Relaxed structures from a DFT study of an adlayer of CH3 on Si-terminated C49-TiSi2(021) (axes a < c < b)

They can include metastable forms and reference structures, such as a clean host or a free molecule. Learned potentials proposed many of the starting structures, and made any amorphous part.

A slab (C12H36Si60Ti30), relaxed in rev-vdW-DF2 with the first 50 atoms held:
138
Lattice="11.7086 0 0 -1.6479 11.592 0 0 0 25" pbc="T T F"
Si 1.822 2.099 6
Si 10.859 4.418 6
Si 8.188 6.736 6
Si 5.517 9.055 6
Si 2.845 11.373 6
Si 8.806 2.053 6.371
Si 6.135 4.371 6.371
Si 3.464 6.689 6.371
Si 0.793 9.008 6.371
Si 9.83 11.326 6.371
Ti 7.108 0.096 7.026
Ti 4.437 2.414 7.026
Ti 1.766 4.732 7.026
Ti -0.906 7.051 7.026
Ti 8.132 9.369 7.026
Ti 11.299 2.226 7.299
Ti 8.627 4.544 7.299
Ti 5.956 6.863 7.299
Ti 3.285 9.181 7.299
Ti 0.614 11.499 7.299
Si 9.6 0.269 7.954
Si 6.929 2.587 7.954
Si 4.258 4.906 7.954
Si 1.586 7.224 7.954
Si -1.085 9.543 7.954
Si 4.876 0.222 8.325
Si 2.205 2.541 8.325
Si -0.466 4.859 8.325
Si 8.571 7.177 8.325
Si 5.9 9.496 8.325
Si 0.732 0.844 9.162
Si 9.77 3.162 9.162
Si 7.098 5.481 9.162
Si 4.427 7.799 9.162
Si 1.756 10.117 9.162
Si 7.717 0.797 9.533
Si 5.045 3.115 9.533
Si 2.374 5.434 9.533
Si -0.297 7.752 9.533
Si 8.74 10.07 9.533
Ti 3.347 1.158 10.188
Ti 0.676 3.477 10.188
Ti 9.713 5.795 10.188
Ti 7.042 8.114 10.188
Ti 4.371 10.432 10.188
Ti 10.209 0.97 10.46
Ti 7.538 3.289 10.46
Ti 4.866 5.607 10.46
Ti 2.195 7.926 10.46
Ti -0.476 10.244 10.46
Si 5.843 1.356 11.114
Si 3.177 3.67 11.141
Si 0.516 5.981 11.142
Si 9.557 8.296 11.115
Si 6.878 10.621 11.098
Si 4.808 8.236 11.446
Si 1.093 1.262 11.47
Si 10.128 3.578 11.47
Si 7.46 5.885 11.471
Si 2.106 10.53 11.471
Si 8.668 1.888 12.318
Si 3.361 6.568 12.313
Si 9.686 11.169 12.314
Si 6.017 4.232 12.423
Si 0.671 8.869 12.421
Si 7.611 8.796 12.755
Si 4.966 11.093 12.754
Si 3.884 1.853 12.857
Si 1.232 4.116 12.916
Si 10.328 6.43 12.858
Ti 11.184 2.102 13.228
Ti 5.883 6.818 13.225
Ti 3.252 9.097 13.226
Ti 8.55 4.425 13.257
Ti 0.503 11.404 13.251
Ti 6.506 1.993 13.568
Ti 3.774 4.455 13.585
Ti 1.212 6.684 13.588
Ti 10.099 9.05 13.574
Ti 7.488 11.318 13.565
Si 8.348 6.957 14.137
Si 3.028 11.553 14.133
Si 5.705 9.281 14.192
Si 1.901 2.214 14.302
Si 10.965 4.516 14.301
Si 3.621 6.858 14.743
Si 8.883 2.166 14.763
Si 9.928 11.443 14.759
Si 6.506 4.909 15.01
Si 1.267 9.432 15.001
H 4.257 3.321 15.24
H 0.021 6.973 15.245
H 6.359 1.307 15.629
H 9.503 8.814 15.613
H 7.386 10.743 15.618
C 5.412 0.707 15.738
C 8.98 7.82 15.729
C 5.016 3.924 15.795
C 0.511 7.814 15.791
C 6.45 10.125 15.752
C 2.093 2.597 16.177
C -0.369 4.755 16.172
H 4.678 1.324 16.263
H 9.643 7.162 16.299
H 5.725 10.765 16.26
H 2.298 3.654 16.394
H 0.643 5.127 16.378
H -0.309 8.136 16.447
H 8.126 8.075 16.367
H 4.057 11.484 16.412
H 5.448 3.158 16.452
H 4.501 4.638 16.454
H 1.295 7.416 16.452
H 6.769 9.348 16.46
H 2.887 1.988 16.632
H 10.614 5.432 16.646
C 3.883 7.145 16.64
C 8.825 2.167 16.697
H 1.15 2.321 16.667
H -0.47 3.773 16.651
C 9.984 11.557 16.686
C 7.231 5.328 16.766
H 8.329 5.305 16.757
C 1.57 10.186 16.765
H 1.55 11.282 16.752
H 4.93 6.944 16.91
H 3.673 8.193 16.893
H 11.155 0.887 17.046
H 7.878 2.616 17.029
H 8.864 1.132 17.07
H 6.917 6.33 17.102
H 9.438 10.704 17.123
H -0.693 11.528 17.057
H 9.641 2.733 17.169
H 2.545 9.871 17.171
H 3.239 6.5 17.262
H 6.883 4.604 17.518
H 0.792 9.838 17.462

A slab (C12H36Si60Ti30), relaxed in rev-vdW-DF2 with the first 50 atoms held:
138
Lattice="11.7086 0 0 -1.6479 11.592 0 0 0 25" pbc="T T F"
Si 1.822 2.099 6
Si 10.859 4.418 6
Si 8.188 6.736 6
Si 5.517 9.055 6
Si 2.845 11.373 6
Si 8.806 2.053 6.371
Si 6.135 4.371 6.371
Si 3.464 6.689 6.371
Si 0.793 9.008 6.371
Si 9.83 11.326 6.371
Ti 7.108 0.096 7.026
Ti 4.437 2.414 7.026
Ti 1.766 4.732 7.026
Ti -0.906 7.051 7.026
Ti 8.132 9.369 7.026
Ti 11.299 2.226 7.299
Ti 8.627 4.544 7.299
Ti 5.956 6.863 7.299
Ti 3.285 9.181 7.299
Ti 0.614 11.499 7.299
Si 9.6 0.269 7.954
Si 6.929 2.587 7.954
Si 4.258 4.906 7.954
Si 1.586 7.224 7.954
Si -1.085 9.543 7.954
Si 4.876 0.222 8.325
Si 2.205 2.541 8.325
Si -0.466 4.859 8.325
Si 8.571 7.177 8.325
Si 5.9 9.496 8.325
Si 0.732 0.844 9.162
Si 9.77 3.162 9.162
Si 7.098 5.481 9.162
Si 4.427 7.799 9.162
Si 1.756 10.117 9.162
Si 7.717 0.797 9.533
Si 5.045 3.115 9.533
Si 2.374 5.434 9.533
Si -0.297 7.752 9.533
Si 8.74 10.07 9.533
Ti 3.347 1.158 10.188
Ti 0.676 3.477 10.188
Ti 9.713 5.795 10.188
Ti 7.042 8.114 10.188
Ti 4.371 10.432 10.188
Ti 10.209 0.97 10.46
Ti 7.538 3.289 10.46
Ti 4.866 5.607 10.46
Ti 2.195 7.926 10.46
Ti -0.476 10.244 10.46
Si 5.859 1.344 11.142
Si 3.191 3.659 11.115
Si 0.512 5.984 11.098
Si 9.538 8.311 11.114
Si 6.872 10.626 11.142
Si 10.151 3.6 11.446
Si 1.093 1.248 11.471
Si 7.449 5.894 11.471
Si 4.788 8.217 11.47
Si 2.114 10.533 11.469
Si 8.703 1.932 12.313
Si 3.32 6.532 12.314
Si 0.654 8.843 12.318
Si 6.013 4.232 12.421
Si 9.711 11.187 12.423
Si 1.245 4.159 12.754
Si 10.309 6.457 12.754
Si 3.962 1.793 12.859
Si 7.579 8.809 12.857
Si 4.927 11.071 12.916
Ti 11.225 2.181 13.226
Ti 8.595 4.461 13.226
Ti 3.17 9.057 13.228
Ti 5.846 6.767 13.252
Ti 0.536 11.38 13.257
Ti 6.554 2.048 13.588
Ti 3.732 4.413 13.574
Ti 1.123 6.681 13.565
Ti 10.201 8.949 13.568
Ti 7.469 11.41 13.585
Si 1.981 2.319 14.136
Si 8.37 6.916 14.133
Si -0.661 4.645 14.191
Si 5.595 9.169 14.303
Si 2.952 11.472 14.3
Si 8.962 2.222 14.743
Si 3.564 6.807 14.759
Si 0.87 9.12 14.764
Si 0.138 0.269 15.008
Si 6.61 4.797 15.001
H 5.357 2.341 15.241
H 7.946 10.278 15.243
H 3.13 4.177 15.616
H 1.029 6.096 15.616
H 10.052 8.265 15.628
C 2.609 3.183 15.73
C 9.106 7.663 15.737
C 5.848 3.18 15.788
C 0.085 5.49 15.75
C 8.706 10.88 15.795
C 4.976 0.12 16.171
C 5.787 9.55 16.178
H 3.271 2.526 16.302
H -0.635 6.142 16.252
H 8.371 8.28 16.262
H 5.989 0.491 16.375
H 1.752 3.436 16.366
H 5.029 3.505 16.443
H 9.401 6.85 16.413
H 5.992 10.607 16.396
H 9.842 0.004 16.456
H 6.63 2.78 16.45
H 0.393 4.715 16.466
H 9.138 10.113 16.452
H 4.253 0.799 16.645
C 9.229 2.514 16.64
H 6.58 8.941 16.633
C 3.621 6.922 16.686
C 0.814 9.121 16.698
H 4.844 9.275 16.667
H 3.227 10.731 16.652
C 0.868 0.682 16.764
H 1.965 0.661 16.75
C 6.92 5.544 16.767
H 6.903 6.641 16.758
H 10.262 2.262 16.918
H 9.072 3.575 16.879
H 3.157 7.85 17.046
H -0.149 9.537 17.03
H 0.554 1.681 17.106
H 3.064 6.076 17.124
H 4.653 6.878 17.056
H 0.889 8.089 17.073
H 7.895 5.224 17.169
H 1.609 9.718 17.168
H 8.549 1.911 17.264
H 6.144 5.196 17.466
H -1.124 11.545 17.513

A slab (C13H39Si60Ti30), relaxed in rev-vdW-DF2 with the first 50 atoms held:
142
Lattice="11.7086 0 0 -1.6479 11.592 0 0 0 25" pbc="T T F"
Si 1.822 2.099 6
Si 10.859 4.418 6
Si 8.188 6.736 6
Si 5.517 9.055 6
Si 2.845 11.373 6
Si 8.806 2.053 6.371
Si 6.135 4.371 6.371
Si 3.464 6.689 6.371
Si 0.793 9.008 6.371
Si 9.83 11.326 6.371
Ti 7.108 0.096 7.026
Ti 4.437 2.414 7.026
Ti 1.766 4.732 7.026
Ti -0.906 7.051 7.026
Ti 8.132 9.369 7.026
Ti 11.299 2.226 7.299
Ti 8.627 4.544 7.299
Ti 5.956 6.863 7.299
Ti 3.285 9.181 7.299
Ti 0.614 11.499 7.299
Si 9.6 0.269 7.954
Si 6.929 2.587 7.954
Si 4.258 4.906 7.954
Si 1.586 7.224 7.954
Si -1.085 9.543 7.954
Si 4.876 0.222 8.325
Si 2.205 2.541 8.325
Si -0.466 4.859 8.325
Si 8.571 7.177 8.325
Si 5.9 9.496 8.325
Si 0.732 0.844 9.162
Si 9.77 3.162 9.162
Si 7.098 5.481 9.162
Si 4.427 7.799 9.162
Si 1.756 10.117 9.162
Si 7.717 0.797 9.533
Si 5.045 3.115 9.533
Si 2.374 5.434 9.533
Si -0.297 7.752 9.533
Si 8.74 10.07 9.533
Ti 3.347 1.158 10.188
Ti 0.676 3.477 10.188
Ti 9.713 5.795 10.188
Ti 7.042 8.114 10.188
Ti 4.371 10.432 10.188
Ti 10.209 0.97 10.46
Ti 7.538 3.289 10.46
Ti 4.866 5.607 10.46
Ti 2.195 7.926 10.46
Ti -0.476 10.244 10.46
Si 5.843 1.361 11.112
Si 3.173 3.671 11.139
Si 0.517 5.975 11.142
Si 9.562 8.296 11.112
Si 6.878 10.624 11.094
Si 1.093 1.263 11.469
Si 10.134 3.58 11.469
Si 7.46 5.888 11.465
Si 4.811 8.242 11.45
Si 2.107 10.531 11.466
Si 8.677 1.901 12.318
Si 3.377 6.588 12.34
Si 9.694 11.178 12.319
Si 6.041 4.255 12.453
Si 0.689 8.892 12.452
Si 7.626 8.799 12.738
Si 4.962 11.104 12.736
Si 3.893 1.855 12.844
Si 10.328 6.439 12.844
Si 1.227 4.104 12.855
Ti 5.899 6.831 13.236
Ti 3.259 9.116 13.237
Ti 11.198 2.115 13.25
Ti 8.56 4.441 13.255
Ti 0.516 11.414 13.253
Ti 7.489 11.334 13.546
Ti 6.516 1.986 13.562
Ti 3.769 4.454 13.576
Ti 1.211 6.672 13.582
Ti 10.091 9.056 13.566
Si 8.351 6.951 14.14
Si 3.031 11.56 14.139
Si 5.742 9.313 14.164
Si 1.945 2.218 14.317
Si 10.975 4.568 14.31
Si 8.884 2.196 14.757
Si 9.948 11.431 14.757
Si 3.793 7.057 14.882
H 4.636 3.308 15.128
Si 6.681 5.084 15.123
Si 1.384 9.621 15.103
H 1.412 5.585 15.25
H -0.023 7.288 15.176
H 2.704 4.49 15.269
C 2.528 5.594 15.397
H 6.424 1.292 15.583
H 9.449 8.844 15.589
H 7.141 11.073 15.586
C 5.462 0.715 15.716
C 9.005 7.813 15.717
C 6.482 10.165 15.72
C 5.293 3.923 15.799
C 0.484 8.061 15.812
C 2.195 2.36 16.226
C 11.019 4.776 16.229
H 9.734 7.186 16.239
H 4.753 1.345 16.258
H 7.091 9.462 16.299
H 5.77 3.158 16.428
H 8.17 8 16.402
H -0.342 8.413 16.446
H 5.676 10.532 16.367
H 4.119 11.493 16.384
H 3.189 2.698 16.544
H 4.657 4.513 16.477
H 2.603 5.697 16.492
H 1.189 7.557 16.491
H 9.975 4.799 16.568
H -0.172 5.657 16.631
H 2.017 1.365 16.653
C 8.91 2.193 16.69
H 1.457 3.045 16.667
H -0.238 3.878 16.674
C 4.171 7.507 16.722
C 9.916 11.483 16.689
H 4.913 8.313 16.797
C 7.236 5.553 16.93
C 1.737 10.293 16.896
H 8.314 5.705 17.05
H 1.715 11.386 16.97
H -0.128 0.918 17.078
H 8.495 1.246 17.072
H 9.925 2.299 17.093
H 8.299 3.02 17.08
H -0.929 10.942 17.104
H 8.996 11.001 17.057
H 3.255 7.837 17.24
H 6.737 6.476 17.264
H 4.561 6.633 17.267
H 2.722 9.955 17.256
H 6.936 4.753 17.625
H 0.983 9.896 17.594

A slab (C13H39Si60Ti30), relaxed in rev-vdW-DF2 with the first 50 atoms held:
142
Lattice="11.7086 0 0 -1.6479 11.592 0 0 0 25" pbc="T T F"
Si 1.822 2.099 6
Si 10.859 4.418 6
Si 8.188 6.736 6
Si 5.517 9.055 6
Si 2.845 11.373 6
Si 8.806 2.053 6.371
Si 6.135 4.371 6.371
Si 3.464 6.689 6.371
Si 0.793 9.008 6.371
Si 9.83 11.326 6.371
Ti 7.108 0.096 7.026
Ti 4.437 2.414 7.026
Ti 1.766 4.732 7.026
Ti -0.906 7.051 7.026
Ti 8.132 9.369 7.026
Ti 11.299 2.226 7.299
Ti 8.627 4.544 7.299
Ti 5.956 6.863 7.299
Ti 3.285 9.181 7.299
Ti 0.614 11.499 7.299
Si 9.6 0.269 7.954
Si 6.929 2.587 7.954
Si 4.258 4.906 7.954
Si 1.586 7.224 7.954
Si -1.085 9.543 7.954
Si 4.876 0.222 8.325
Si 2.205 2.541 8.325
Si -0.466 4.859 8.325
Si 8.571 7.177 8.325
Si 5.9 9.496 8.325
Si 0.732 0.844 9.162
Si 9.77 3.162 9.162
Si 7.098 5.481 9.162
Si 4.427 7.799 9.162
Si 1.756 10.117 9.162
Si 7.717 0.797 9.533
Si 5.045 3.115 9.533
Si 2.374 5.434 9.533
Si -0.297 7.752 9.533
Si 8.74 10.07 9.533
Ti 3.347 1.158 10.188
Ti 0.676 3.477 10.188
Ti 9.713 5.795 10.188
Ti 7.042 8.114 10.188
Ti 4.371 10.432 10.188
Ti 10.209 0.97 10.46
Ti 7.538 3.289 10.46
Ti 4.866 5.607 10.46
Ti 2.195 7.926 10.46
Ti -0.476 10.244 10.46
Si 5.86 1.338 11.142
Si 3.196 3.66 11.112
Si 0.512 5.987 11.094
Si 9.538 8.316 11.112
Si 6.868 10.626 11.138
Si 1.094 1.251 11.465
Si 10.153 3.605 11.45
Si 7.449 5.894 11.466
Si 4.787 8.219 11.469
Si 2.12 10.535 11.469
Si 8.719 1.951 12.341
Si 3.328 6.542 12.318
Si 0.663 8.856 12.319
Si 6.032 4.255 12.452
Si 9.736 11.21 12.453
Si 1.26 4.162 12.738
Si 10.305 6.467 12.736
Si 3.961 1.802 12.845
Si 7.588 8.811 12.844
Si 4.922 11.059 12.855
Ti 11.241 2.194 13.236
Ti 8.601 4.479 13.237
Ti 5.858 6.777 13.252
Ti 3.184 9.07 13.25
Ti 0.546 11.396 13.255
Ti 1.123 6.697 13.546
Ti 6.553 2.036 13.583
Ti 3.726 4.42 13.566
Ti 10.211 8.941 13.562
Ti 7.464 11.409 13.576
Si 1.985 2.315 14.14
Si 8.374 6.924 14.139
Si -0.624 4.676 14.164
Si 5.639 9.174 14.318
Si 2.961 11.522 14.311
Si 3.581 6.794 14.757
Si 0.869 9.152 14.757
Si 9.137 2.42 14.883
Si 0.315 0.447 15.123
Si 6.727 4.981 15.101
H 8.332 10.262 15.129
H 6.757 0.948 15.25
H 5.321 2.646 15.179
H 6.4 11.445 15.27
C 7.872 0.957 15.398
H 3.085 4.208 15.588
H 0.8 6.415 15.589
H 10.117 8.247 15.584
C 2.639 3.178 15.716
C 0.116 5.526 15.721
C 9.154 7.672 15.717
C 5.826 3.421 15.811
C 8.988 10.879 15.799
C 4.654 0.138 16.23
H 3.367 2.549 16.239
C 5.891 9.314 16.227
H 0.703 4.813 16.31
H 8.445 8.304 16.257
H 1.804 3.366 16.401
H 5.001 3.775 16.445
H -0.688 5.914 16.359
H 9.457 6.858 16.386
H 9.465 10.114 16.429
H 7.947 1.059 16.493
H 6.532 2.92 16.492
H 6.882 9.658 16.545
H 8.351 11.468 16.477
H 3.61 0.16 16.569
H 5.17 1.02 16.631
C 9.511 2.873 16.723
C 3.552 6.849 16.689
H 5.72 8.317 16.651
C 0.894 9.148 16.69
H 5.148 9.993 16.669
H 3.46 10.834 16.675
H 10.245 3.685 16.799
C 0.871 0.919 16.93
C 7.078 5.654 16.893
H 1.95 1.064 17.049
H 7.059 6.747 16.966
H 4.42 6.315 17.103
H 2.637 6.361 17.06
H 3.562 7.877 17.075
H 0.485 8.198 17.07
H 1.909 9.26 17.095
H 0.278 9.971 17.079
H 8.593 3.193 17.241
H 0.377 1.846 17.261
H 9.91 2.001 17.267
H 8.062 5.313 17.254
H 0.566 0.122 17.627
H 6.323 5.259 17.591

A slab (C13H39Si60Ti30), relaxed in rev-vdW-DF2 with the first 50 atoms held:
142
Lattice="11.7086 0 0 -1.6479 11.592 0 0 0 25" pbc="T T F"
Si 1.822 2.099 6
Si 10.859 4.418 6
Si 8.188 6.736 6
Si 5.517 9.055 6
Si 2.845 11.373 6
Si 8.806 2.053 6.371
Si 6.135 4.371 6.371
Si 3.464 6.689 6.371
Si 0.793 9.008 6.371
Si 9.83 11.326 6.371
Ti 7.108 0.096 7.026
Ti 4.437 2.414 7.026
Ti 1.766 4.732 7.026
Ti -0.906 7.051 7.026
Ti 8.132 9.369 7.026
Ti 11.299 2.226 7.299
Ti 8.627 4.544 7.299
Ti 5.956 6.863 7.299
Ti 3.285 9.181 7.299
Ti 0.614 11.499 7.299
Si 9.6 0.269 7.954
Si 6.929 2.587 7.954
Si 4.258 4.906 7.954
Si 1.586 7.224 7.954
Si -1.085 9.543 7.954
Si 4.876 0.222 8.325
Si 2.205 2.541 8.325
Si -0.466 4.859 8.325
Si 8.571 7.177 8.325
Si 5.9 9.496 8.325
Si 0.732 0.844 9.162
Si 9.77 3.162 9.162
Si 7.098 5.481 9.162
Si 4.427 7.799 9.162
Si 1.756 10.117 9.162
Si 7.717 0.797 9.533
Si 5.045 3.115 9.533
Si 2.374 5.434 9.533
Si -0.297 7.752 9.533
Si 8.74 10.07 9.533
Ti 3.347 1.158 10.188
Ti 0.676 3.477 10.188
Ti 9.713 5.795 10.188
Ti 7.042 8.114 10.188
Ti 4.371 10.432 10.188
Ti 10.209 0.97 10.46
Ti 7.538 3.289 10.46
Ti 4.866 5.607 10.46
Ti 2.195 7.926 10.46
Ti -0.476 10.244 10.46
Si 5.853 1.348 11.088
Si 3.171 3.678 11.109
Si 0.495 5.986 11.138
Si 9.55 8.284 11.122
Si 6.888 10.605 11.088
Si 1.101 1.27 11.476
Si 10.142 3.583 11.476
Si 7.475 5.897 11.471
Si 4.764 8.201 11.474
Si 2.133 10.557 11.484
Si 8.679 1.897 12.3
Si 6.002 4.205 12.29
Si 9.7 11.182 12.298
Si 0.696 8.902 12.362
Si 3.386 6.606 12.551
Si 5.003 11.109 12.723
Si 3.937 1.84 12.756
Si 1.221 4.199 12.836
Si 7.663 8.763 12.819
Si 10.248 6.427 12.881
Ti 8.527 4.422 13.243
Ti 11.204 2.118 13.256
Ti 5.922 6.762 13.256
Ti 3.269 9.148 13.363
Ti 0.542 11.482 13.351
Ti 6.485 2.055 13.528
Ti 3.83 4.291 13.54
Ti 10.176 9.037 13.511
Ti 7.477 11.326 13.527
Ti 1.04 6.733 13.554
Si 4.817 0.056 14.123
Si 1.994 2.366 14.161
Si 5.736 9.315 14.179
Si 10.989 4.56 14.312
Si 8.318 6.91 14.305
Si 8.886 2.16 14.724
Si 6.157 4.486 14.73
Si 9.802 11.358 14.73
Si 1.133 9.36 14.763
H 2.191 5.959 15.228
H -0.176 7.034 15.31
C -0.147 8.129 15.518
H 10.487 8.454 15.477
H 7.01 11.229 15.508
H 2.32 0.195 15.587
H 6.333 1.686 15.557
H 3.688 3.733 15.632
C 5.501 0.932 15.689
C 6.525 10.219 15.68
C 2.726 3.151 15.751
H 5.716 7.008 16.013
Si 3.444 8.172 16.032
C 1.01 10.81 16.021
H 4.713 1.462 16.236
H 1.997 3.815 16.229
C -0.549 4.615 16.235
C 2.506 6.49 16.161
C 8.573 7.218 16.192
H 7.273 9.602 16.187
H 5.951 0.184 16.358
H 8.685 8.282 16.447
H 5.732 10.474 16.398
H 3.004 2.367 16.472
H 1.992 11.002 16.464
H -0.146 3.647 16.567
H 0.086 5.409 16.646
H 3.181 5.759 16.63
H 9.464 6.688 16.553
H 0.058 8.192 16.601
C 8.95 2.267 16.652
C 6.25 4.39 16.665
H 10.157 4.711 16.67
H 7.701 6.836 16.737
C 5.127 7.587 16.744
C 9.76 11.495 16.662
H 1.63 6.575 16.819
H 0.29 10.581 16.815
H 10.37 0.09 16.964
H 9.97 2.157 17.036
H 8.554 3.231 16.993
H 6.294 3.34 16.986
H 0.331 0.711 17.064
H 8.327 1.47 17.092
H 5.348 4.842 17.101
H 7.123 4.91 17.084
H 5.754 8.398 17.13
H 10.065 10.545 17.129
H 4.895 6.925 17.595
C 2.853 8.989 17.679
H 1.77 9.135 17.786
H 3.339 9.96 17.866
H 3.175 8.308 18.485

A slab (C13H39Si60Ti30), relaxed in rev-vdW-DF2 with the first 50 atoms held:
142
Lattice="11.7086 0 0 -1.6479 11.592 0 0 0 25" pbc="T T F"
Si 1.822 2.099 6
Si 10.859 4.418 6
Si 8.188 6.736 6
Si 5.517 9.055 6
Si 2.845 11.373 6
Si 8.806 2.053 6.371
Si 6.135 4.371 6.371
Si 3.464 6.689 6.371
Si 0.793 9.008 6.371
Si 9.83 11.326 6.371
Ti 7.108 0.096 7.026
Ti 4.437 2.414 7.026
Ti 1.766 4.732 7.026
Ti -0.906 7.051 7.026
Ti 8.132 9.369 7.026
Ti 11.299 2.226 7.299
Ti 8.627 4.544 7.299
Ti 5.956 6.863 7.299
Ti 3.285 9.181 7.299
Ti 0.614 11.499 7.299
Si 9.6 0.269 7.954
Si 6.929 2.587 7.954
Si 4.258 4.906 7.954
Si 1.586 7.224 7.954
Si -1.085 9.543 7.954
Si 4.876 0.222 8.325
Si 2.205 2.541 8.325
Si -0.466 4.859 8.325
Si 8.571 7.177 8.325
Si 5.9 9.496 8.325
Si 0.732 0.844 9.162
Si 9.77 3.162 9.162
Si 7.098 5.481 9.162
Si 4.427 7.799 9.162
Si 1.756 10.117 9.162
Si 7.717 0.797 9.533
Si 5.045 3.115 9.533
Si 2.374 5.434 9.533
Si -0.297 7.752 9.533
Si 8.74 10.07 9.533
Ti 3.347 1.158 10.188
Ti 0.676 3.477 10.188
Ti 9.713 5.795 10.188
Ti 7.042 8.114 10.188
Ti 4.371 10.432 10.188
Ti 10.209 0.97 10.46
Ti 7.538 3.289 10.46
Ti 4.866 5.607 10.46
Ti 2.195 7.926 10.46
Ti -0.476 10.244 10.46
Si 5.86 1.334 11.141
Si 3.196 3.657 11.104
Si 0.501 5.997 11.082
Si 9.529 8.32 11.123
Si 6.876 10.625 11.127
Si 1.088 1.232 11.459
Si 10.148 3.598 11.46
Si 7.452 5.896 11.468
Si 4.788 8.218 11.47
Si 2.114 10.533 11.477
Si 8.705 1.931 12.336
Si 3.325 6.536 12.306
Si 0.635 8.849 12.307
Si 6.028 4.244 12.444
Si 9.775 11.224 12.489
Si 1.253 4.199 12.702
Si 3.983 1.803 12.849
Si 10.287 6.479 12.751
Si 7.58 8.816 12.838
Si 4.92 11.049 12.864
Ti 11.236 2.169 13.24
Ti 8.59 4.485 13.238
Ti 5.856 6.764 13.243
Ti 3.169 9.057 13.247
Ti 0.55 11.403 13.298
Ti 1.123 6.688 13.535
Ti 6.554 2.027 13.598
Ti 3.723 4.418 13.561
Ti 10.136 8.963 13.582
Ti 7.519 11.382 13.57
Si 2.002 2.408 14.073
Si -0.63 4.666 14.152
Si 8.356 6.941 14.158
Si 5.61 9.152 14.29
Si 2.977 11.511 14.323
Si 3.584 6.799 14.747
Si 0.807 9.047 14.743
Si 9.106 2.445 14.888
Si 6.707 4.907 15.086
H 6.814 0.844 15.213
H 5.324 2.533 15.231
Si 9.429 11.324 15.347
H 2 0.196 15.428
C 7.907 0.965 15.421
H 6.595 11.487 15.356
H 3.134 4.202 15.637
H 1.015 6.179 15.562
H 9.998 8.426 15.596
C 2.617 3.202 15.709
C 0.101 5.53 15.705
C 9.091 7.761 15.725
C 5.817 3.345 15.826
C 1.079 0.234 16.052
H -0.64 6.158 16.209
H 8.339 8.369 16.236
C 5.897 9.351 16.176
C 4.718 0.09 16.254
H 3.275 2.516 16.254
H 1.75 3.426 16.345
H 4.987 3.708 16.446
H 0.452 4.775 16.421
H 9.443 6.992 16.425
H 6.933 9.598 16.425
H 7.926 1.115 16.512
H 1.019 1.255 16.461
H 6.532 2.885 16.526
H 3.72 0.355 16.633
H 5.252 10.127 16.609
H 5.432 0.814 16.666
C 9.593 2.993 16.68
H 9.845 4.061 16.688
C 3.616 6.842 16.682
H 5.645 8.397 16.654
C 0.872 8.96 16.682
H 3.313 10.691 16.661
C 7.058 5.599 16.87
H 7.031 6.693 16.924
H -0.375 11.144 16.893
H 10.476 2.435 17.029
H 1.252 7.975 16.981
H 2.795 6.228 17.086
H 4.562 6.431 17.06
H 3.498 7.863 17.073
H -0.146 9.06 17.089
H 8.048 5.27 17.224
H 1.505 9.725 17.15
C 8.736 11.202 17.172
H 7.652 11.238 17.319
H 8.783 2.83 17.41
H 6.313 5.206 17.579
H 9.091 10.238 17.581
H 10.835 0.398 17.797
